Relaxed surfaces of LaRu2P2 (I4/mmm)

Miller indices refer to the conventional cell with roughly a = 4.0 Å, c = 10.7 Å. A slab's termination, or an adsorbate's site, needn't be the most stable one. Unless it was free, the lattice is the bulk crystal's, which may come from another functional.

A (001) slab (4 La, 8 P and 8 Ru atoms), relaxed in RPBE:
20
Lattice="4.0627 0 0 0 8.1253 0 0 0 26.6736" pbc="T T F"
La 0 0 8.255
P 2.031 1.984 9.358
P 2.031 6.142 9.358
Ru 2.031 4.063 10.526
Ru 0 2.027 10.582
Ru 0 6.098 10.582
Ru 2.031 0 10.665
P 0 4.063 11.675
P 0 0 11.789
La 2.031 2.05 13.337
La 2.031 6.075 13.337
P 0 0 14.885
P 0 4.063 14.999
Ru 2.031 0 16.009
Ru 0 2.027 16.092
Ru 2.031 4.063 16.148
Ru 0 6.098 16.092
P 2.031 1.984 17.316
P 2.031 6.142 17.316
La 0 0 18.418

A (001) slab with N added as an adsorbate (8 La, 1 N, 16 P and 16 Ru atoms), relaxed in RPBE with the first 26 atoms held:
41
Lattice="8.1253 0 0 0 8.1253 0 0 0 26.6736" pbc="T T F"
La 0 0 7.005
La 4.063 0 7.005
P 2.031 1.984 8.108
P 6.094 1.984 8.108
P 2.031 6.142 8.108
P 6.094 6.142 8.108
Ru 0 2.027 9.332
Ru 4.063 2.027 9.332
Ru 2.031 4.063 9.276
Ru 6.094 4.063 9.276
Ru 0 6.098 9.332
Ru 4.063 6.098 9.332
Ru 2.031 0 9.415
Ru 6.094 0 9.415
P 0 4.063 10.425
P 4.063 4.063 10.425
P 0 0 10.539
P 4.063 0 10.539
La 2.031 2.05 12.087
La 6.094 2.05 12.087
La 2.031 6.075 12.087
La 6.094 6.075 12.087
P 0 0 13.635
P 4.063 0 13.635
P 0 4.063 13.749
P 4.063 4.063 13.749
Ru 2.031 8.104 14.697
Ru 6.094 8.123 14.749
Ru 0.003 2.019 14.84
Ru 4.06 2.019 14.84
Ru 4.065 6.102 14.832
Ru 8.123 6.102 14.832
Ru 2.031 4.053 14.922
Ru 6.094 4.06 14.889
P 2.031 1.979 16.032
P 6.094 1.98 16.065
P 2.031 6.135 16.054
P 6.094 6.145 16.056
La 0.075 0.093 17.285
La 3.987 0.093 17.285
N 2.031 1.383 17.612

A (001) slab with O added as an adsorbate (8 La, 1 O, 16 P and 16 Ru atoms), relaxed in RPBE with the first 26 atoms held:
41
Lattice="8.1253 0 0 0 8.1253 0 0 0 26.6736" pbc="T T F"
La 0 0 7.005
La 4.063 0 7.005
P 2.031 1.984 8.108
P 6.094 1.984 8.108
P 2.031 6.142 8.108
P 6.094 6.142 8.108
Ru 0 2.027 9.332
Ru 4.063 2.027 9.332
Ru 2.031 4.063 9.276
Ru 6.094 4.063 9.276
Ru 0 6.098 9.332
Ru 4.063 6.098 9.332
Ru 2.031 0 9.415
Ru 6.094 0 9.415
P 0 4.063 10.425
P 4.063 4.063 10.425
P 0 0 10.539
P 4.063 0 10.539
La 2.031 2.05 12.087
La 6.094 2.05 12.087
La 2.031 6.075 12.087
La 6.094 6.075 12.087
P 0 0 13.635
P 4.063 0 13.635
P 0 4.063 13.749
P 4.063 4.063 13.749
Ru 2.031 0 14.758
Ru 6.094 0 14.76
Ru 4.071 2.021 14.835
Ru 8.117 2.021 14.835
Ru 4.071 6.105 14.835
Ru 8.117 6.105 14.835
Ru 2.031 4.063 14.861
Ru 6.094 4.063 14.922
P 2.031 2.014 15.988
P 2.031 6.111 15.988
P 6.094 1.977 16.062
P 6.094 6.148 16.062
La 0.236 0 17.469
La 3.826 0 17.469
O 2.031 0 18.67

A (001) slab (8 La, 16 P and 16 Ru atoms), relaxed in RPBE with the first 26 atoms held:
40
Lattice="8.1253 0 0 0 8.1253 0 0 0 26.6736" pbc="T T F"
La 0 0 7.005
La 4.063 0 7.005
P 2.031 1.984 8.108
P 6.094 1.984 8.108
P 2.031 6.142 8.108
P 6.094 6.142 8.108
Ru 0 2.027 9.332
Ru 4.063 2.027 9.332
Ru 2.031 4.063 9.276
Ru 6.094 4.063 9.276
Ru 0 6.098 9.332
Ru 4.063 6.098 9.332
Ru 2.031 0 9.415
Ru 6.094 0 9.415
P 0 4.063 10.425
P 4.063 4.063 10.425
P 0 0 10.539
P 4.063 0 10.539
La 2.031 2.05 12.087
La 6.094 2.05 12.087
La 2.031 6.075 12.087
La 6.094 6.075 12.087
P 0 0 13.635
P 4.063 0 13.635
P 0 4.063 13.749
P 4.063 4.063 13.749
Ru 2.031 0 14.758
Ru 6.094 0 14.759
Ru 0 2.027 14.839
Ru 4.063 2.027 14.839
Ru 0 6.098 14.839
Ru 4.063 6.098 14.839
Ru 2.031 4.063 14.897
Ru 6.094 4.063 14.897
P 2.031 1.985 16.066
P 6.094 1.985 16.066
P 2.031 6.14 16.066
P 6.094 6.14 16.066
La 0 0 17.166
La 4.062 0 17.166
